Relaxed structures from a DFT study of these cases:
- tricarbonyl(2,3-dimethylbutadiene)ruthenium adsorbed on a full inhibitor layer of (dimethylamino)trimethylsilane (bound by SiMe3(NMe2) → SiC5H14N* + ½ H2; 1.9 per nm²) on bare Ru(0001)
- the reaction Ru(dmbd)(CO)3 → C9H9O3Ru* + H* (by C-H scission; Ru(dmbd)(CO)3 = tricarbonyl(2,3-dimethylbutadiene)ruthenium) at a full inhibitor layer of (dimethylamino)trimethylsilane (bound by SiMe3(NMe2) → SiC5H14N* + ½ H2; 1.9 per nm²) on bare Ru(0001)
- the reaction Ru(dmbd)(CO)3 → Ru(dmbd)(CO)2* + CO* (Ru(dmbd)(CO)3 = tricarbonyl(2,3-dimethylbutadiene)ruthenium) at a full inhibitor layer of (dimethylamino)trimethylsilane (bound by SiMe3(NMe2) → SiC5H14N* + ½ H2; 1.9 per nm²) on bare Ru(0001)
- the reaction Ru(dmbd)(CO)3 → Ru(dmbd)(CO)3* (between the inhibitors; Ru(dmbd)(CO)3 = tricarbonyl(2,3-dimethylbutadiene)ruthenium) at a full inhibitor layer of (dimethylamino)trimethylsilane (bound by SiMe3(NMe2) → SiC5H14N* + ½ H2; 1.9 per nm²) on bare Ru(0001)
- tricarbonyl(2,3-dimethylbutadiene)ruthenium adsorbed on a full inhibitor layer of (dimethylamino)trimethylsilane (bound by SiMe3(NMe2) → SiC5H14N* + ½ H2; 1.9 per nm²), less one molecule per cell, on bare Ru(0001)
- the reaction Ru(dmbd)(CO)3 → Ru(dmbd)(CO)2* + CO* (Ru(dmbd)(CO)3 = tricarbonyl(2,3-dimethylbutadiene)ruthenium) at a full inhibitor layer of (dimethylamino)trimethylsilane (bound by SiMe3(NMe2) → SiC5H14N* + ½ H2; 1.9 per nm²), less one molecule per cell, on bare Ru(0001)

They can include metastable forms and reference structures, such as a clean host or a free molecule. Learned potentials proposed many of the starting structures, and made any amorphous part.

A slab (C24H52N3O3Ru101Si3), relaxed in r2SCAN+rVV10 with the first 50 atoms held:
186
Lattice="13.485 0 0 -6.7425 11.6784 0 0 0 30" pbc="T T F"
Ru 0 1.557 6
Ru 2.697 1.557 6
Ru 5.394 1.557 6
Ru 8.091 1.557 6
Ru 10.788 1.557 6
Ru -1.349 3.893 6
Ru 1.348 3.893 6
Ru 4.045 3.893 6
Ru 6.742 3.893 6
Ru 9.439 3.893 6
Ru -2.697 6.229 6
Ru 0 6.229 6
Ru 2.697 6.229 6
Ru 5.394 6.229 6
Ru 8.091 6.229 6
Ru -4.046 8.564 6
Ru -1.349 8.564 6
Ru 1.348 8.564 6
Ru 4.045 8.564 6
Ru 6.742 8.564 6
Ru -5.394 10.9 6
Ru -2.697 10.9 6
Ru 0 10.9 6
Ru 2.697 10.9 6
Ru 5.394 10.9 6
Ru 1.348 0.779 8.126
Ru 4.045 0.779 8.126
Ru 6.742 0.779 8.126
Ru 9.439 0.779 8.126
Ru 12.136 0.779 8.126
Ru 0 3.114 8.126
Ru 2.697 3.114 8.126
Ru 5.394 3.114 8.126
Ru 8.091 3.114 8.126
Ru 10.788 3.114 8.126
Ru -1.349 5.45 8.126
Ru 1.348 5.45 8.126
Ru 4.045 5.45 8.126
Ru 6.742 5.45 8.126
Ru 9.439 5.45 8.126
Ru -2.697 7.786 8.126
Ru 0 7.786 8.126
Ru 2.697 7.786 8.126
Ru 5.394 7.786 8.126
Ru 8.091 7.786 8.126
Ru -4.046 10.121 8.126
Ru -1.349 10.121 8.126
Ru 1.348 10.121 8.126
Ru 4.045 10.121 8.126
Ru 6.742 10.121 8.126
Ru 0.002 1.568 10.248
Ru 2.694 1.564 10.248
Ru 4.052 3.901 10.247
Ru 0.003 6.22 10.249
Ru 8.079 6.227 10.249
Ru -1.342 8.562 10.25
Ru 4.036 8.566 10.246
Ru 6.738 8.561 10.249
Ru 5.398 1.563 10.255
Ru 8.09 1.562 10.252
Ru 10.784 1.554 10.25
Ru -1.335 3.89 10.257
Ru 1.343 3.889 10.26
Ru 6.74 3.904 10.256
Ru 9.443 3.892 10.251
Ru -2.694 6.222 10.256
Ru 2.696 6.227 10.258
Ru 5.399 6.225 10.259
Ru -4.057 8.555 10.253
Ru 1.347 8.572 10.26
Ru -5.396 10.914 10.252
Ru -2.684 10.894 10.253
Ru 0.01 10.891 10.25
Ru 2.688 10.891 10.257
Ru 5.387 10.901 10.256
Ru 1.348 0.745 12.329
Ru 4.062 0.801 12.28
Ru 6.735 0.819 12.279
Ru 9.461 0.795 12.291
Ru 12.106 0.752 12.277
Ru 2.733 3.129 12.308
Ru 5.399 3.095 12.29
Ru 8.099 3.086 12.291
Ru 10.763 3.123 12.29
Ru 9.479 5.435 12.277
Ru -1.366 5.454 12.29
Ru 1.373 5.467 12.292
Ru 4.016 5.462 12.291
Ru 0.002 7.748 12.31
Ru -2.683 7.761 12.283
Ru 2.704 7.755 12.289
Ru 5.364 7.804 12.306
Ru 8.122 7.797 12.334
Ru -4.046 10.122 12.277
Ru -1.373 10.14 12.334
Ru 4.062 10.131 12.289
Ru 6.718 10.123 12.283
Ru -0.004 3.1 12.396
Ru 6.754 5.45 12.393
Ru 1.346 10.133 12.397
C 1.337 0.301 14.424
C 8.511 7.976 14.435
C -1.712 10.372 14.436
H 3.036 3.523 14.499
H 0.207 7.281 14.498
H 4.872 7.881 14.504
H 9.148 0.391 14.683
N -0.082 2.971 14.683
H 11.281 2.993 14.688
H 7.894 3.573 14.68
N 6.877 5.435 14.676
H -3.998 7.559 14.729
N 1.309 10.253 14.683
H -6.242 11.328 14.723
H -1.85 11.424 14.733
H 7.382 0.593 14.795
H 12.005 1.367 14.766
H 8.958 5 14.774
H -4.991 9.025 14.77
H -2.606 9.823 14.772
H -4.478 11.485 14.754
H 5.549 3.811 14.882
H 0.928 4.82 14.916
H -0.842 4.926 14.9
H 4.768 5.404 14.896
H 2.397 8.445 14.898
H 3.381 9.921 14.883
C -1.375 2.404 15.111
C 7.999 4.583 15.107
C 1.484 11.651 15.119
C 5.644 4.845 15.235
C 2.44 9.483 15.238
Si 1.244 1.901 15.332
C 0.009 4.332 15.251
Si 7.159 7.111 15.337
Si -0.281 9.646 15.339
C 2.827 2.886 15.379
C -0.229 7.782 15.382
C 5.524 8.006 15.388
H 3.679 2.208 15.484
H -1.244 7.389 15.496
H 5.695 9.081 15.5
H 8.311 0.028 16.212
H 12.022 2.423 16.204
H 2.821 3.565 16.239
H 8.012 4.492 16.2
H 0.367 7.443 16.237
H 4.933 7.662 16.244
H 5.67 4.83 16.335
H 2.443 9.512 16.338
H -0.017 4.308 16.351
C 0.829 1.566 17.144
O 10.661 4.731 17.075
O 6.737 2.212 17.17
C 7.646 6.899 17.153
C -0.351 10.171 17.152
H 0.015 0.848 17.26
H 8.671 6.54 17.269
H -0.555 11.238 17.266
O 4.17 11.673 17.44
H 1.717 1.127 17.609
C 10.167 3.832 17.59
H 7.589 7.884 17.626
H -1.179 9.63 17.621
C 7.773 2.292 17.656
H 0.577 2.465 17.715
H 6.98 6.232 17.71
H 0.555 9.932 17.717
C 10.35 0.91 17.838
Ru 9.424 2.398 18.612
H -1.762 3.385 20.072
H 7.673 0.736 20.21
H -2.99 5.428 20.182
H 8.731 5.466 20.25
C 8.585 1.309 20.333
H 6.299 2.678 20.344
C 10.84 2.784 20.256
H 6.972 4.313 20.313
C 9.621 3.502 20.515
C 8.428 2.721 20.557
C 9.62 4.995 20.667
H 9.384 0.765 20.822
H 11.042 1.85 20.767
C 7.07 3.325 20.761
H 9.672 5.255 21.728
H 6.87 3.422 21.833

A slab (C24H52N3O3Ru101Si3), relaxed in r2SCAN+rVV10 with the first 50 atoms held:
186
Lattice="13.485 0 0 -6.7425 11.6784 0 0 0 30" pbc="T T F"
Ru 0 1.557 6
Ru 2.697 1.557 6
Ru 5.394 1.557 6
Ru 8.091 1.557 6
Ru 10.788 1.557 6
Ru -1.349 3.893 6
Ru 1.348 3.893 6
Ru 4.045 3.893 6
Ru 6.742 3.893 6
Ru 9.439 3.893 6
Ru -2.697 6.229 6
Ru 0 6.229 6
Ru 2.697 6.229 6
Ru 5.394 6.229 6
Ru 8.091 6.229 6
Ru -4.046 8.564 6
Ru -1.349 8.564 6
Ru 1.348 8.564 6
Ru 4.045 8.564 6
Ru 6.742 8.564 6
Ru -5.394 10.9 6
Ru -2.697 10.9 6
Ru 0 10.9 6
Ru 2.697 10.9 6
Ru 5.394 10.9 6
Ru 1.348 0.779 8.126
Ru 4.045 0.779 8.126
Ru 6.742 0.779 8.126
Ru 9.439 0.779 8.126
Ru 12.136 0.779 8.126
Ru 0 3.114 8.126
Ru 2.697 3.114 8.126
Ru 5.394 3.114 8.126
Ru 8.091 3.114 8.126
Ru 10.788 3.114 8.126
Ru -1.349 5.45 8.126
Ru 1.348 5.45 8.126
Ru 4.045 5.45 8.126
Ru 6.742 5.45 8.126
Ru 9.439 5.45 8.126
Ru -2.697 7.786 8.126
Ru 0 7.786 8.126
Ru 2.697 7.786 8.126
Ru 5.394 7.786 8.126
Ru 8.091 7.786 8.126
Ru -4.046 10.121 8.126
Ru -1.349 10.121 8.126
Ru 1.348 10.121 8.126
Ru 4.045 10.121 8.126
Ru 6.742 10.121 8.126
Ru 2.694 1.565 10.24
Ru 5.398 1.569 10.245
Ru 4.046 3.891 10.249
Ru -2.688 6.22 10.246
Ru -0.001 6.228 10.249
Ru -1.339 8.561 10.239
Ru 4.045 8.567 10.249
Ru 6.735 8.559 10.241
Ru 5.384 10.896 10.246
Ru 0.008 1.567 10.252
Ru 8.095 1.559 10.25
Ru 10.783 1.559 10.253
Ru -1.338 3.887 10.254
Ru 1.349 3.886 10.26
Ru 6.742 3.903 10.255
Ru 9.44 3.888 10.251
Ru 2.697 6.227 10.256
Ru 5.402 6.232 10.26
Ru 8.078 6.23 10.252
Ru -4.059 8.57 10.252
Ru 1.342 8.569 10.26
Ru -5.382 10.909 10.253
Ru -2.696 10.884 10.252
Ru 0.006 10.887 10.252
Ru 2.687 10.895 10.255
Ru 1.306 0.757 12.341
Ru 4.037 0.77 12.298
Ru 6.723 0.799 12.298
Ru 9.447 0.804 12.295
Ru 12.13 0.75 12.298
Ru 2.722 3.119 12.294
Ru 5.362 3.129 12.286
Ru 8.111 3.092 12.294
Ru 10.761 3.108 12.293
Ru 4.026 5.442 12.293
Ru -1.318 5.468 12.286
Ru 1.356 5.474 12.292
Ru 9.469 5.456 12.296
Ru -2.695 7.799 12.299
Ru -0.006 7.76 12.294
Ru 2.716 7.767 12.292
Ru 5.373 7.805 12.294
Ru 8.136 7.758 12.339
Ru -4.046 10.12 12.3
Ru 4.049 10.089 12.287
Ru 6.757 10.111 12.299
Ru -1.347 10.168 12.34
Ru 0.012 3.151 12.405
Ru 6.706 5.44 12.408
Ru 1.379 10.091 12.41
C 9.201 6.916 14.044
C -1.155 11.517 14.038
C 0.044 0.259 14.05
H 12.391 0.482 14.164
H 6.357 0.706 14.159
H 9.572 5.818 14.161
H 4.671 0.292 14.474
H -3.436 7.487 14.482
H 6.858 10.917 14.486
N 0.026 3.142 14.736
N 6.72 5.452 14.741
N 1.344 10.085 14.746
H 11.445 2.64 14.836
H 6.528 3.353 14.823
H -1.683 4.376 14.807
H 3.27 10.941 14.838
H 8.694 0.443 14.873
H 3.057 2.022 14.947
H 8.204 3.927 14.856
H 4.716 4.828 14.936
H 0.503 5.187 14.925
H 1.228 7.971 14.946
H 2.866 8.638 14.935
H 6.151 8.638 14.947
H 1.907 4.11 14.953
H 4.933 6.583 14.956
H -1.144 8.024 14.96
C -1.351 3.408 15.201
C 7.191 4.133 15.217
C 2.265 11.136 15.231
Si 0.621 1.516 15.296
C 0.875 4.221 15.289
C 5.36 5.639 15.297
Si 7.821 6.791 15.287
C 1.842 8.803 15.293
Si -0.364 10.391 15.294
C 2.436 1.565 15.723
C 6.863 8.332 15.718
C -1.235 8.798 15.726
H 2.773 0.529 15.839
H -2.301 9.027 15.832
H 7.587 9.147 15.831
H -1.401 3.439 16.297
H 7.181 4.082 16.314
H 2.311 11.149 16.329
H 0.841 4.224 16.39
H 5.377 5.611 16.397
H 1.854 8.823 16.394
H 2.6 2.083 16.672
O 9.528 2.28 16.653
H 6.339 8.209 16.67
H -0.875 8.409 16.684
H 6.878 0.669 16.796
H 12.164 1.012 16.822
H 9.257 5.387 16.805
C -0.241 1.135 16.93
C 8.601 6.253 16.92
C -0.283 11.345 16.916
H 0.16 0.194 17.32
H 9.21 7.085 17.29
H -1.302 11.461 17.298
H -0.055 1.903 17.688
C 9.198 2.418 17.743
H 7.857 6.02 17.687
H 0.293 10.823 17.685
H -1.551 3.887 18.481
H -2.564 5.322 18.683
O 6.052 4 18.941
C 7.055 3.485 19.153
C -2.027 4.538 19.214
H 11.508 1.859 19.631
Ru 8.724 2.658 19.577
H -1.228 5.01 19.795
H 9.333 6.177 19.762
C 8.099 0.896 19.986
C 10.582 3.736 20.129
C 10.781 2.321 20.291
O 1.025 11.522 20.292
C 9.124 5.756 20.743
C 9.489 4.306 20.846
H 8.067 5.902 20.964
H 10.733 1.876 21.277
H 9.693 6.328 21.484
C 8.715 3.398 21.65
H 7.799 3.795 22.073
H 9.214 2.673 22.282

A slab (C15H42N3Ru100Si3), relaxed in r2SCAN+rVV10 with the first 50 atoms held:
163
Lattice="13.485 0 0 -6.7425 11.6784 0 0 0 25" pbc="T T F"
Ru 0 1.557 6
Ru 2.697 1.557 6
Ru 5.394 1.557 6
Ru 8.091 1.557 6
Ru 10.788 1.557 6
Ru -1.349 3.893 6
Ru 1.348 3.893 6
Ru 4.045 3.893 6
Ru 6.742 3.893 6
Ru 9.439 3.893 6
Ru -2.697 6.229 6
Ru 0 6.229 6
Ru 2.697 6.229 6
Ru 5.394 6.229 6
Ru 8.091 6.229 6
Ru -4.046 8.564 6
Ru -1.349 8.564 6
Ru 1.348 8.564 6
Ru 4.045 8.564 6
Ru 6.742 8.564 6
Ru -5.394 10.9 6
Ru -2.697 10.9 6
Ru 0 10.9 6
Ru 2.697 10.9 6
Ru 5.394 10.9 6
Ru 1.348 0.779 8.126
Ru 4.045 0.779 8.126
Ru 6.742 0.779 8.126
Ru 9.439 0.779 8.126
Ru 12.136 0.779 8.126
Ru 0 3.114 8.126
Ru 2.697 3.114 8.126
Ru 5.394 3.114 8.126
Ru 8.091 3.114 8.126
Ru 10.788 3.114 8.126
Ru -1.349 5.45 8.126
Ru 1.348 5.45 8.126
Ru 4.045 5.45 8.126
Ru 6.742 5.45 8.126
Ru 9.439 5.45 8.126
Ru -2.697 7.786 8.126
Ru 0 7.786 8.126
Ru 2.697 7.786 8.126
Ru 5.394 7.786 8.126
Ru 8.091 7.786 8.126
Ru -4.046 10.121 8.126
Ru -1.349 10.121 8.126
Ru 1.348 10.121 8.126
Ru 4.045 10.121 8.126
Ru 6.742 10.121 8.126
Ru 2.694 1.565 10.24
Ru 5.398 1.569 10.245
Ru 8.096 1.559 10.25
Ru 4.046 3.892 10.249
Ru -2.688 6.22 10.246
Ru -0.001 6.228 10.25
Ru -1.339 8.561 10.239
Ru 4.045 8.567 10.249
Ru 6.735 8.559 10.241
Ru 5.384 10.896 10.246
Ru 0.008 1.568 10.252
Ru 10.783 1.559 10.252
Ru -1.338 3.887 10.254
Ru 1.348 3.885 10.26
Ru 6.742 3.903 10.255
Ru 9.44 3.889 10.25
Ru 2.697 6.227 10.257
Ru 5.402 6.232 10.26
Ru 8.078 6.23 10.252
Ru -4.058 8.57 10.253
Ru 1.342 8.569 10.26
Ru -5.382 10.908 10.253
Ru -2.696 10.885 10.253
Ru 0.006 10.887 10.252
Ru 2.688 10.895 10.255
Ru 12.13 0.749 12.297
Ru 1.306 0.757 12.34
Ru 4.038 0.77 12.298
Ru 6.723 0.799 12.298
Ru 9.447 0.805 12.293
Ru 2.722 3.119 12.294
Ru 5.362 3.129 12.286
Ru 8.112 3.092 12.293
Ru 10.761 3.108 12.293
Ru 4.026 5.442 12.294
Ru -1.317 5.467 12.287
Ru 1.356 5.473 12.293
Ru 9.47 5.456 12.297
Ru -2.695 7.799 12.299
Ru -0.005 7.761 12.294
Ru 2.716 7.767 12.292
Ru 5.373 7.805 12.294
Ru 8.136 7.758 12.339
Ru -4.046 10.12 12.3
Ru 4.05 10.089 12.286
Ru 6.757 10.111 12.299
Ru -1.346 10.169 12.34
Ru 0.009 3.15 12.409
Ru 6.708 5.44 12.41
Ru 1.379 10.092 12.41
C 0.045 0.252 14.046
C 9.203 6.918 14.044
C -1.154 11.518 14.039
H 12.392 0.476 14.161
H 6.357 0.709 14.158
H 9.574 5.82 14.161
H 4.671 0.292 14.473
H -3.432 7.488 14.479
H 6.858 10.911 14.481
N 0.016 3.131 14.746
N 6.728 5.454 14.748
N 1.35 10.095 14.749
H 6.527 3.356 14.827
H -1.69 4.366 14.825
H 3.275 10.949 14.838
H 8.702 0.454 14.873
H 3.055 2.017 14.945
H 11.434 2.633 14.857
H 8.204 3.923 14.861
H 4.72 4.836 14.936
H 0.499 5.177 14.926
H 1.235 7.983 14.947
H 2.873 8.648 14.934
H 6.159 8.638 14.944
H 1.899 4.097 14.952
H 4.944 6.59 14.953
H -1.137 8.025 14.953
C -1.359 3.4 15.222
C 7.192 4.132 15.225
C 2.273 11.147 15.233
Si 0.618 1.505 15.299
C 0.869 4.211 15.292
C 5.366 5.646 15.297
Si 7.83 6.793 15.298
C 1.85 8.813 15.294
Si -0.36 10.393 15.296
C 2.434 1.559 15.72
C 6.87 8.335 15.717
C -1.228 8.798 15.722
H 2.772 0.523 15.835
H -2.294 9.027 15.827
H 7.595 9.149 15.829
H -1.4 3.435 16.319
H 7.181 4.079 16.322
H 2.32 11.158 16.33
H 0.839 4.217 16.392
H 5.379 5.621 16.397
H 1.863 8.832 16.395
H 2.599 2.076 16.671
H 6.344 8.218 16.67
H -0.87 8.405 16.678
H 6.873 0.668 16.803
H 12.17 0.97 16.819
H 9.275 5.402 16.817
C -0.237 1.104 16.928
C 8.612 6.262 16.927
C -0.286 11.344 16.92
H 0.173 0.164 17.31
H 9.216 7.094 17.302
H -1.307 11.455 17.297
H -0.064 1.867 17.693
H 7.872 6.027 17.697
H 0.29 10.824 17.691

A slab (C24H52N3O3Ru101Si3), relaxed in r2SCAN+rVV10 with the first 50 atoms held:
186
Lattice="13.485 0 0 -6.7425 11.6784 0 0 0 30" pbc="T T F"
Ru 0 1.557 6
Ru 2.697 1.557 6
Ru 5.394 1.557 6
Ru 8.091 1.557 6
Ru 10.788 1.557 6
Ru -1.349 3.893 6
Ru 1.348 3.893 6
Ru 4.045 3.893 6
Ru 6.742 3.893 6
Ru 9.439 3.893 6
Ru -2.697 6.229 6
Ru 0 6.229 6
Ru 2.697 6.229 6
Ru 5.394 6.229 6
Ru 8.091 6.229 6
Ru -4.046 8.564 6
Ru -1.349 8.564 6
Ru 1.348 8.564 6
Ru 4.045 8.564 6
Ru 6.742 8.564 6
Ru -5.394 10.9 6
Ru -2.697 10.9 6
Ru 0 10.9 6
Ru 2.697 10.9 6
Ru 5.394 10.9 6
Ru 1.348 0.779 8.126
Ru 4.045 0.779 8.126
Ru 6.742 0.779 8.126
Ru 9.439 0.779 8.126
Ru 12.136 0.779 8.126
Ru 0 3.114 8.126
Ru 2.697 3.114 8.126
Ru 5.394 3.114 8.126
Ru 8.091 3.114 8.126
Ru 10.788 3.114 8.126
Ru -1.349 5.45 8.126
Ru 1.348 5.45 8.126
Ru 4.045 5.45 8.126
Ru 6.742 5.45 8.126
Ru 9.439 5.45 8.126
Ru -2.697 7.786 8.126
Ru 0 7.786 8.126
Ru 2.697 7.786 8.126
Ru 5.394 7.786 8.126
Ru 8.091 7.786 8.126
Ru -4.046 10.121 8.126
Ru -1.349 10.121 8.126
Ru 1.348 10.121 8.126
Ru 4.045 10.121 8.126
Ru 6.742 10.121 8.126
Ru 10.783 1.558 10.249
Ru 1.337 3.89 10.246
Ru 4.053 3.893 10.238
Ru 9.437 3.895 10.248
Ru 2.702 6.232 10.242
Ru -1.349 8.553 10.233
Ru 1.349 8.558 10.241
Ru 4.04 8.565 10.242
Ru 6.749 8.556 10.248
Ru 0.008 10.914 10.248
Ru 2.69 10.905 10.25
Ru 5.389 10.906 10.235
Ru 2.706 1.532 10.251
Ru 5.392 1.538 10.278
Ru 8.098 1.548 10.264
Ru 0.014 1.564 10.265
Ru -1.348 3.905 10.261
Ru 6.742 3.895 10.252
Ru -2.696 6.226 10.25
Ru 0.001 6.221 10.251
Ru 5.401 6.233 10.251
Ru 8.08 6.225 10.261
Ru -4.057 8.572 10.262
Ru -5.372 10.923 10.263
Ru -2.718 10.908 10.251
Ru 12.138 0.781 12.258
Ru -0.036 3.129 12.337
Ru 5.399 3.113 12.266
Ru 8.108 3.124 12.271
Ru 10.769 3.13 12.27
Ru 2.703 3.173 12.293
Ru 9.439 5.43 12.271
Ru 1.367 5.475 12.287
Ru 4.047 5.471 12.26
Ru -2.696 7.781 12.259
Ru 0.024 7.774 12.26
Ru 2.7 7.784 12.276
Ru 5.359 7.786 12.285
Ru 8.098 7.759 12.339
Ru -1.284 10.071 12.281
Ru 1.371 10.092 12.287
Ru 4.029 10.105 12.257
Ru 6.686 10.097 12.294
Ru 6.773 0.796 12.369
Ru 9.466 0.774 12.384
Ru 6.725 5.431 12.387
Ru -1.358 5.478 12.39
Ru 1.296 0.786 12.482
Ru 4.104 0.803 12.513
Ru -4.036 10.077 12.459
C 2.96 1.794 13.934
C -2.583 10.635 13.878
C -5.751 11.035 13.976
O 2.912 2.953 14.416
H 2.034 5.836 14.373
H 4.695 8.162 14.414
H 1.403 9.357 14.392
O -1.607 10.01 14.38
O 6.746 10.422 14.431
C 6.741 0.896 14.532
H 10.723 2.456 14.549
C -0.117 3.055 14.469
C 8.182 7.749 14.472
H 11.759 0.271 14.631
H 7.489 3.516 14.606
H 4.37 5.384 14.567
H 10.08 5.791 14.629
H -0.215 7.548 14.567
H 3.998 10.488 14.554
N 9.68 0.648 14.655
H 0.781 2.498 14.714
H 5.091 3.758 14.689
N 6.49 5.346 14.675
N -1.318 5.735 14.682
H -1.98 7.744 14.691
H 5.811 0.417 14.834
H 9.12 7.33 14.845
H 8.199 8.796 14.761
Ru -4.059 11.663 14.773
H 6.666 1.927 14.885
H -0.942 2.455 14.859
C 5.178 4.797 15.028
C -1.128 7.146 15.031
C 4.091 11.49 14.997
H 9.063 2.606 15.134
H 8.487 4.868 15.147
C 9.955 1.991 15.178
H 10.752 4.254 15.179
C 7.498 4.427 15.214
C -2.617 5.331 15.233
C 1.588 5.565 15.349
Si 8.127 0.054 15.381
Si -0.035 4.649 15.356
Si 6.781 6.997 15.365
C 5.17 7.932 15.386
C 1.39 9.87 15.373
H 2.321 4.924 15.843
H 1.505 6.501 15.91
H 5.364 8.895 15.865
H 0.476 9.54 15.871
H 2.252 9.482 15.925
H 4.418 7.393 15.971
H 5.017 4.802 16.119
H -1.039 7.285 16.122
H 4.199 11.367 16.086
H 10.325 1.956 16.212
H -3.747 9.154 16.181
H 7.286 4.159 16.259
H -2.733 5.658 16.276
H 1.298 1.972 16.381
C -4.168 10.133 16.379
C 1.646 0.954 16.49
H -5.194 10.118 16.73
H 0.892 0.252 16.832
C 3.014 0.787 16.837
H 4.892 1.864 16.754
C -3.244 11.129 16.803
H 3.447 2.878 16.852
H -1.572 9.798 16.857
H -1.121 11.508 16.872
C 8.264 0.511 17.214
C 3.896 1.946 17.192
C -0.424 4.433 17.19
C 7.198 6.757 17.189
C -1.853 10.784 17.221
H 8.169 6.281 17.343
H 8.04 1.564 17.402
H -1.312 3.821 17.365
H 9.261 0.308 17.615
H 0.417 3.923 17.667
H -0.56 5.384 17.714
H 6.445 6.178 17.733
H 7.246 7.744 17.66
H 0.821 11.595 17.804
H 4.012 2 18.28
H -1.811 10.77 18.316

A slab (C15H42N3Ru100Si3), relaxed in r2SCAN+rVV10 with the first 50 atoms held:
163
Lattice="13.485 0 0 -6.7425 11.6784 0 0 0 25" pbc="T T F"
Ru 0 1.557 6
Ru 2.697 1.557 6
Ru 5.394 1.557 6
Ru 8.091 1.557 6
Ru 10.788 1.557 6
Ru -1.349 3.893 6
Ru 1.348 3.893 6
Ru 4.045 3.893 6
Ru 6.742 3.893 6
Ru 9.439 3.893 6
Ru -2.697 6.229 6
Ru 0 6.229 6
Ru 2.697 6.229 6
Ru 5.394 6.229 6
Ru 8.091 6.229 6
Ru -4.046 8.564 6
Ru -1.349 8.564 6
Ru 1.348 8.564 6
Ru 4.045 8.564 6
Ru 6.742 8.564 6
Ru -5.394 10.9 6
Ru -2.697 10.9 6
Ru 0 10.9 6
Ru 2.697 10.9 6
Ru 5.394 10.9 6
Ru 1.348 0.779 8.126
Ru 4.045 0.779 8.126
Ru 6.742 0.779 8.126
Ru 9.439 0.779 8.126
Ru 12.136 0.779 8.126
Ru 0 3.114 8.126
Ru 2.697 3.114 8.126
Ru 5.394 3.114 8.126
Ru 8.091 3.114 8.126
Ru 10.788 3.114 8.126
Ru -1.349 5.45 8.126
Ru 1.348 5.45 8.126
Ru 4.045 5.45 8.126
Ru 6.742 5.45 8.126
Ru 9.439 5.45 8.126
Ru -2.697 7.786 8.126
Ru 0 7.786 8.126
Ru 2.697 7.786 8.126
Ru 5.394 7.786 8.126
Ru 8.091 7.786 8.126
Ru -4.046 10.121 8.126
Ru -1.349 10.121 8.126
Ru 1.348 10.121 8.126
Ru 4.045 10.121 8.126
Ru 6.742 10.121 8.126
Ru 2.696 1.558 10.243
Ru 5.394 1.564 10.249
Ru 1.347 3.894 10.236
Ru 4.049 3.893 10.246
Ru 1.347 8.566 10.248
Ru 6.742 8.558 10.234
Ru 0.005 10.898 10.209
Ru 0.003 1.569 10.258
Ru 8.099 1.556 10.274
Ru 10.781 1.558 10.257
Ru -1.344 3.899 10.265
Ru 6.741 3.901 10.256
Ru 9.438 3.888 10.257
Ru -2.691 6.225 10.26
Ru -0.003 6.218 10.258
Ru 2.701 6.232 10.256
Ru 5.403 6.228 10.255
Ru 8.082 6.226 10.263
Ru -4.06 8.557 10.251
Ru -1.351 8.561 10.257
Ru 4.042 8.563 10.251
Ru -5.391 10.901 10.251
Ru -2.697 10.895 10.261
Ru 2.692 10.901 10.254
Ru 5.393 10.904 10.253
Ru 1.361 0.749 12.299
Ru 4.004 0.805 12.296
Ru 6.726 0.794 12.315
Ru 12.169 0.751 12.283
Ru 0.005 3.087 12.341
Ru 2.727 3.101 12.282
Ru 5.366 3.091 12.288
Ru 8.097 3.11 12.296
Ru 10.752 3.123 12.289
Ru 9.452 5.424 12.277
Ru 1.386 5.46 12.296
Ru 4.03 5.456 12.283
Ru -2.694 7.815 12.279
Ru 0.022 7.771 12.288
Ru 2.697 7.795 12.289
Ru 5.37 7.812 12.293
Ru 8.107 7.798 12.345
Ru -4.028 10.132 12.298
Ru -1.344 10.111 12.336
Ru 1.329 10.116 12.34
Ru 4.051 10.087 12.28
Ru 6.738 10.14 12.276
Ru 9.475 0.75 12.412
Ru 6.734 5.446 12.403
Ru -1.344 5.454 12.406
C 0.113 10.944 13.958
H 6.555 0.392 14.133
H -0.798 10.401 14.351
C -0.122 2.758 14.452
H 1.922 5.763 14.503
C 8.423 7.953 14.457
H -1.047 2.238 14.734
H 7.089 3.423 14.743
N -1.255 5.539 14.718
N 6.586 5.455 14.713
H -3.342 5.802 14.745
H 4.497 5.866 14.705
H -0.004 7.248 14.719
H 4.967 8.202 14.669
H 4.171 10.388 14.688
N 9.532 0.322 14.784
H 11.652 0.312 14.827
H 0.708 2.124 14.795
H 4.931 4.145 14.816
H -4.057 7.642 14.762
H -5.149 9.011 14.75
H -1.737 7.595 14.874
H 10.283 2.255 15.03
H 10.681 4.147 15.042
H 8.464 4.513 14.974
H 2.524 8.665 15.047
C 5.204 5.154 15.146
H 8.538 2.122 15.239
C 7.417 4.353 15.227
C -2.583 5.193 15.248
C -0.941 6.905 15.175
C 4.069 11.372 15.159
Si 1.415 10.911 15.289
C 9.487 1.636 15.446
Si -0.032 4.348 15.363
C 1.645 5.165 15.389
Si 7.111 7.071 15.401
H 2.406 4.385 15.484
C 5.583 8.126 15.577
H 5.905 9.143 15.823
C 2.007 9.225 15.829
H 1.122 8.652 16.121
H 5.108 5.199 16.242
H 1.73 5.839 16.249
H 7.314 4.239 16.315
H -2.644 5.375 16.33
H -0.839 6.947 16.271
H 4.147 11.242 16.25
H 4.934 7.766 16.38
H 9.629 1.551 16.533
H 6.94 0.965 16.652
H 2.653 9.298 16.709
C 0.643 11.662 16.831
C -0.467 4.07 17.177
H 8.636 6.169 17.191
C 7.697 6.726 17.158
H -0.159 10.997 17.164
H -1.382 3.487 17.306
H 0.348 3.494 17.628
H 7.876 7.691 17.641
H 8.095 0.078 17.658
H -0.566 4.994 17.754
H 6.963 6.189 17.765
